Relaxed surfaces of Hg2WO4 (P21/c)

Miller indices refer to the conventional cell with roughly a = 5.3 Å, b = 9.5 Å, c = 11.2 Å, beta = 99.3°. A slab's termination, or an adsorbate's site, needn't be the most stable one. Unless it was free, the lattice is the bulk crystal's, which may come from another functional.

A (102) slab (24 Hg, 48 O and 12 W atoms), relaxed in r2SCAN:
84
Lattice="9.0998 0 0 0 16.4092 0 0 0 25.2771" pbc="T T F"
O 0.176 7.608 7.453
O 4.374 15.812 7.453
O 0.871 1.561 8.509
O 3.679 9.765 8.509
Hg 2.002 3.288 8.883
O 4.829 6.99 8.897
Hg 2.548 11.493 8.883
O 8.821 15.195 8.897
O 7.16 1.11 9.045
O 6.49 9.315 9.045
Hg 3.338 5.45 9.069
W 0.374 7.941 9.122
Hg 1.212 13.655 9.069
W 4.176 16.145 9.122
W 8.78 0.528 9.385
Hg 5.766 3.06 9.415
W 4.87 8.732 9.385
Hg 7.884 11.265 9.415
O 4.251 1.529 9.457
O 0.299 9.734 9.457
O 1.998 7.399 9.606
O 2.552 15.604 9.606
Hg 7.114 5.216 9.671
Hg 6.535 13.42 9.671
O 8.262 6.96 10.078
O 5.388 15.165 10.078
O 0.174 3.917 10.785
O 4.376 12.121 10.785
O 9.031 0.674 11.123
O 4.619 8.878 11.123
O 3.708 5.818 11.88
O 0.842 14.023 11.88
O 4.867 3.106 12.19
O 8.782 11.311 12.19
O 6.543 5.411 12.324
Hg 2.66 7.664 12.299
O 7.106 13.615 12.324
Hg 1.89 15.869 12.299
Hg 3.455 1.463 12.52
W 0.383 4.02 12.525
Hg 1.094 9.667 12.52
W 4.167 12.225 12.525
W 4.933 4.819 12.752
Hg 8.005 7.376 12.757
W 8.717 13.024 12.752
Hg 5.644 15.581 12.757
Hg 7.21 1.175 12.978
O 1.994 3.428 12.953
Hg 6.44 9.38 12.978
O 2.556 11.633 12.953
O 0.317 5.733 13.087
O 4.233 13.938 13.087
O 8.258 3.021 13.397
O 5.392 11.226 13.397
O 4.481 8.166 14.154
O 0.069 16.37 14.154
O 4.724 4.923 14.492
O 8.926 13.127 14.492
O 3.712 1.879 15.199
O 0.838 10.084 15.199
Hg 2.564 3.624 15.606
Hg 1.986 11.828 15.606
O 6.548 1.44 15.671
O 7.101 9.644 15.671
O 8.801 7.31 15.82
O 4.849 15.514 15.82
W 0.32 0.107 15.892
Hg 1.216 5.779 15.862
W 4.23 8.312 15.892
Hg 3.334 13.983 15.862
W 4.924 0.899 16.155
Hg 7.888 3.389 16.208
O 2.61 7.729 16.232
W 8.726 9.103 16.155
Hg 5.761 11.594 16.208
O 1.94 15.933 16.232
O 0.279 1.849 16.38
Hg 6.552 5.551 16.394
O 4.271 10.054 16.38
Hg 7.098 13.756 16.394
O 5.421 7.278 16.768
O 8.229 15.483 16.768
O 4.726 1.232 17.824
O 8.924 9.436 17.824

A (102) slab (24 Hg, 48 O and 12 W atoms), relaxed in r2SCAN with the first 32 atoms held:
84
Lattice="9.0998 0 0 0 16.4092 0 0 0 24.6896" pbc="T T F"
O 4.444 4.193 10.491
O 0.105 12.398 10.491
O 4.655 1.02 10.784
O 8.994 9.224 10.784
O 0.787 6.168 11.545
O 3.763 14.373 11.545
O 8.789 3.413 11.948
O 4.861 11.618 11.948
Hg 1.885 7.97 11.996
Hg 2.665 16.175 11.996
O 7.085 5.687 12.106
O 6.565 13.891 12.106
Hg 1.125 1.791 12.202
W 4.171 4.336 12.221
Hg 3.425 9.996 12.202
W 0.379 12.541 12.221
W 8.721 5.138 12.468
Hg 5.675 7.682 12.488
W 4.929 13.342 12.468
Hg 7.975 15.887 12.488
O 2.535 3.787 12.584
O 2.015 11.992 12.584
Hg 6.435 1.504 12.694
O 4.239 6.061 12.742
Hg 7.215 9.708 12.694
O 0.311 14.265 12.742
O 5.336 3.305 13.145
O 8.313 11.51 13.145
O 4.444 0.249 13.905
O 0.105 8.454 13.905
O 8.994 5.281 14.199
O 4.655 13.485 14.199
O 5.409 7.252 7.503
O 8.241 15.457 7.503
Hg 6.588 5.617 8.109
Hg 7.062 13.822 8.109
O 3.809 1.965 8.196
O 0.741 10.17 8.196
O 0.231 1.878 8.254
O 4.319 10.083 8.254
Hg 7.869 3.425 8.422
Hg 5.781 11.63 8.422
O 2.746 7.719 8.55
O 1.804 15.924 8.55
W 0.147 0.088 8.61
O 8.842 7.333 8.576
W 4.403 8.293 8.61
O 4.807 15.538 8.576
O 6.604 1.379 8.738
Hg 2.643 3.659 8.718
O 7.046 9.583 8.738
Hg 1.906 11.863 8.718
Hg 1.247 5.797 8.878
Hg 3.303 14.001 8.878
W 4.945 0.872 9.065
W 8.705 9.076 9.065
O 4.943 7.984 10.229
O 8.706 16.188 10.229
O 0.394 1.49 14.46
O 4.156 9.695 14.46
W 4.155 0.397 15.625
W 0.395 8.602 15.625
Hg 5.797 3.677 15.811
Hg 7.853 11.882 15.811
Hg 7.193 5.815 15.972
O 2.054 8.095 15.951
Hg 6.456 14.02 15.972
O 2.496 16.3 15.951
W 8.953 1.181 16.08
O 7.296 1.754 16.14
O 4.292 2.141 16.114
W 4.696 9.386 16.08
O 6.353 9.959 16.14
O 0.258 10.345 16.114
Hg 3.319 6.049 16.267
Hg 1.231 14.253 16.267
O 4.781 7.596 16.436
O 8.869 15.8 16.436
O 8.359 7.508 16.494
O 5.291 15.713 16.494
Hg 2.038 3.856 16.581
Hg 2.512 12.061 16.581
O 0.859 2.221 17.186
O 3.691 10.426 17.186

A (111) slab (24 Hg, 48 O and 12 W atoms), relaxed in r2SCAN:
84
Lattice="10.4889 0 0 3.5753 12.4204 0 0 0 27.5841" pbc="T T F"
O 6.748 11.229 7.626
O 10.581 6.707 8.201
O 9.974 3.863 8.282
Hg 12.003 8.206 8.571
O 2.849 1.506 8.686
O 4.187 12.015 8.651
Hg 13.377 10.331 8.753
W 5.984 12.182 8.824
Hg 4.65 2.624 8.859
Hg 6.55 4.275 9.197
W 9.866 5.349 9.152
O 8.105 5.699 9.52
O 3.005 6.427 9.464
O 5.503 0.408 9.637
O 11.883 12.228 10.083
Hg 9.78 1.29 10.542
O 6.418 11.533 10.457
O 10.761 5.147 10.669
W 10.181 12.004 10.714
O 9.667 10.275 10.752
W 3.576 5.685 10.948
Hg 1.252 2.864 10.958
O 3.112 3.921 11
O 5.36 5.739 11.01
O 4.088 9.529 11.045
Hg 6.823 9.517 11.005
O 7.789 2.985 11.225
Hg 7.269 7.112 11.673
Hg 10.232 8.617 12.071
O 6.42 0.316 12.306
O 2.919 6.567 12.334
O 12.11 10.208 12.352
W 3.378 10.152 12.529
O 3.908 11.868 12.742
Hg 2.285 0.415 12.779
W 7.538 3.646 12.837
O 7.884 5.406 12.854
Hg 4.36 1.858 13.042
Hg 10.928 6.361 13.044
O 5.84 3.38 13.391
O 11.345 4.325 13.629
O 6.519 10.586 13.589
O 8.638 2.892 13.995
O 3.812 9.153 13.955
O 9.318 10.098 14.194
Hg 4.229 7.117 14.54
Hg 10.797 11.62 14.542
O 7.273 8.072 14.73
W 7.619 9.832 14.747
Hg 9.296 0.643 14.806
O 0.76 1.61 14.842
W 1.291 3.326 15.055
O 3.047 3.27 15.233
O 5.162 0.742 15.278
O 12.239 6.91 15.25
Hg 4.925 4.861 15.513
Hg 7.888 6.366 15.911
O 7.368 10.493 16.36
O 11.069 3.949 16.539
Hg 8.334 3.961 16.579
O 9.798 7.739 16.574
W 11.582 7.793 16.636
O 12.045 9.557 16.584
Hg 3.417 10.614 16.626
O 5.49 3.203 16.832
W 4.976 1.474 16.87
O 4.396 8.331 16.915
Hg 5.377 12.188 17.042
O 8.739 1.945 17.127
O 3.275 1.25 17.501
O 6.078 0.65 17.948
O 12.152 7.051 18.121
O 7.052 7.779 18.064
W 5.291 8.129 18.432
Hg 8.608 9.203 18.387
Hg 10.507 10.854 18.725
W 9.174 1.296 18.76
Hg 1.781 3.147 18.831
O 0.482 1.463 18.933
O 12.308 11.972 18.898
Hg 3.154 5.272 19.013
O 5.183 9.615 19.302
O 4.576 6.771 19.383
O 8.409 2.249 19.958

A (011) slab (16 Hg, 32 O and 8 W atoms), relaxed in r2SCAN with the first 22 atoms held:
56
Lattice="5.2164 0 0 1.9727 14.0773 0 0 0 27.7481" pbc="T T F"
Hg 4.659 3.639 11.302
O 4.707 13.558 11.323
W 2.337 6.801 11.619
W 1.351 0.252 12.198
Hg 4.788 9.406 12.379
O 3.721 7.536 12.524
Hg 6.185 11.532 12.596
O 1.374 5.684 12.655
O 2.36 13.124 13.13
O 2.003 1.375 13.391
Hg 3.262 3.503 13.435
Hg 5.198 5.948 14.313
O 1.24 8.077 14.357
O 2.856 10.405 14.619
O 1.87 3.768 15.093
O 4.739 1.915 15.224
Hg 4.248 11.997 15.152
Hg 3.672 0.045 15.369
W 1.893 9.199 15.55
W 0.906 2.651 16.129
Hg 3.801 5.813 16.446
O 5.725 9.971 16.425
O 1.25 2.576 7.38
O 2.691 5.061 7.556
O 1.878 10.02 8.028
Hg 5.148 1.069 8.129
Hg 4.163 6.473 8.184
O 3.952 12.1 8.317
Hg 5.771 8.419 8.39
W 1.948 3.755 8.54
W 2.947 10.915 9.178
Hg 5.507 13.516 9.209
O 3.143 2.866 9.457
O 5.808 4.32 9.569
O 4.003 9.752 9.982
O 3.014 5.825 10.308
O 1.959 11.808 10.351
O 1.332 8.048 10.893
O 0.394 1.182 11.049
O 2.85 8.269 16.699
O 1.912 1.404 16.855
O 5.446 3.627 17.44
O 3.258 11.721 17.397
O 6.43 13.777 17.766
O 2.652 5.132 18.179
O 5.317 6.586 18.291
Hg 4.926 10.013 18.539
W 2.269 12.614 18.57
W 1.296 5.697 19.208
Hg 2.689 1.032 19.358
O 6.48 11.429 19.431
Hg 4.297 2.979 19.564
Hg 3.312 8.383 19.619
O 3.339 13.509 19.721
O 5.769 4.391 20.192
O 1.994 6.876 20.368

A (101) slab (24 Hg, 48 O and 12 W atoms), relaxed in r2SCAN:
84
Lattice="9.0998 0 0 0 12.9247 0 0 0 27.8772" pbc="T T F"
O 5.351 6.721 7.318
O 0.422 6.649 7.526
Hg 8.076 8.077 7.73
O 8.743 3.633 8.055
O 2.228 4.686 8.165
Hg 6.095 9.546 8.209
W 0.574 5.126 8.535
O 5.113 4.082 8.661
W 5.604 5.832 8.79
O 4.323 10.414 8.946
Hg 3.439 2.873 9.116
O 7.366 5.84 9.094
Hg 7.398 2.554 9.212
Hg 1.769 0.993 9.496
O 0.445 12.267 9.453
O 4.818 6.733 10.118
O 0.62 5.352 10.277
O 6.865 11.564 10.27
Hg 5.794 0.956 10.353
O 8.845 9.553 10.549
W 4.099 10.758 10.696
W 8.581 11.325 10.652
O 4.253 12.521 11.026
O 2.424 10.432 11.079
O 0.183 2.197 11.192
Hg 1.259 8.232 11.444
O 3.702 4.237 11.623
Hg 2.835 6.23 11.61
O 5.098 9.743 11.773
Hg 6.36 7.912 11.918
Hg 8.098 6.031 12.067
O 6.516 4.05 12.219
O 8.891 11.93 12.275
O 4.925 1.76 12.796
W 4.924 3.576 12.78
W 0.413 2.732 12.855
O 0.274 4.501 13.025
O 2.049 2.307 13.381
Hg 3.437 0.32 13.544
O 4.448 7.136 13.476
O 0.778 9.41 13.911
Hg 1.855 11.266 13.886
Hg 7.244 0.075 13.992
O 8.322 1.932 13.966
Hg 5.663 11.022 14.333
O 4.651 4.206 14.401
O 7.051 9.035 14.496
O 8.826 6.841 14.852
W 8.687 8.61 15.022
W 4.175 7.766 15.098
O 4.174 9.582 15.081
O 0.208 12.336 15.603
O 2.584 7.292 15.658
Hg 1.002 5.311 15.81
Hg 2.74 3.43 15.959
O 4.002 1.599 16.104
Hg 6.265 5.112 16.268
O 5.398 7.105 16.254
Hg 7.841 3.11 16.433
O 8.917 9.145 16.685
O 6.676 0.91 16.799
O 4.846 11.746 16.851
W 0.519 0.016 17.225
W 5.001 0.584 17.182
O 0.254 1.789 17.328
Hg 3.305 10.385 17.524
O 8.48 5.99 17.6
O 2.235 12.703 17.607
O 4.281 4.609 17.76
Hg 7.331 10.349 18.381
O 8.655 12 18.424
Hg 1.701 8.788 18.665
O 1.734 5.502 18.784
Hg 5.661 8.468 18.761
O 4.777 0.928 18.932
W 3.495 5.51 19.087
O 3.987 7.26 19.216
W 8.525 6.216 19.343
Hg 3.005 1.795 19.668
O 6.872 6.656 19.712
O 0.356 7.709 19.822
Hg 1.024 3.265 20.147
O 8.678 4.692 20.351
O 3.749 4.621 20.559
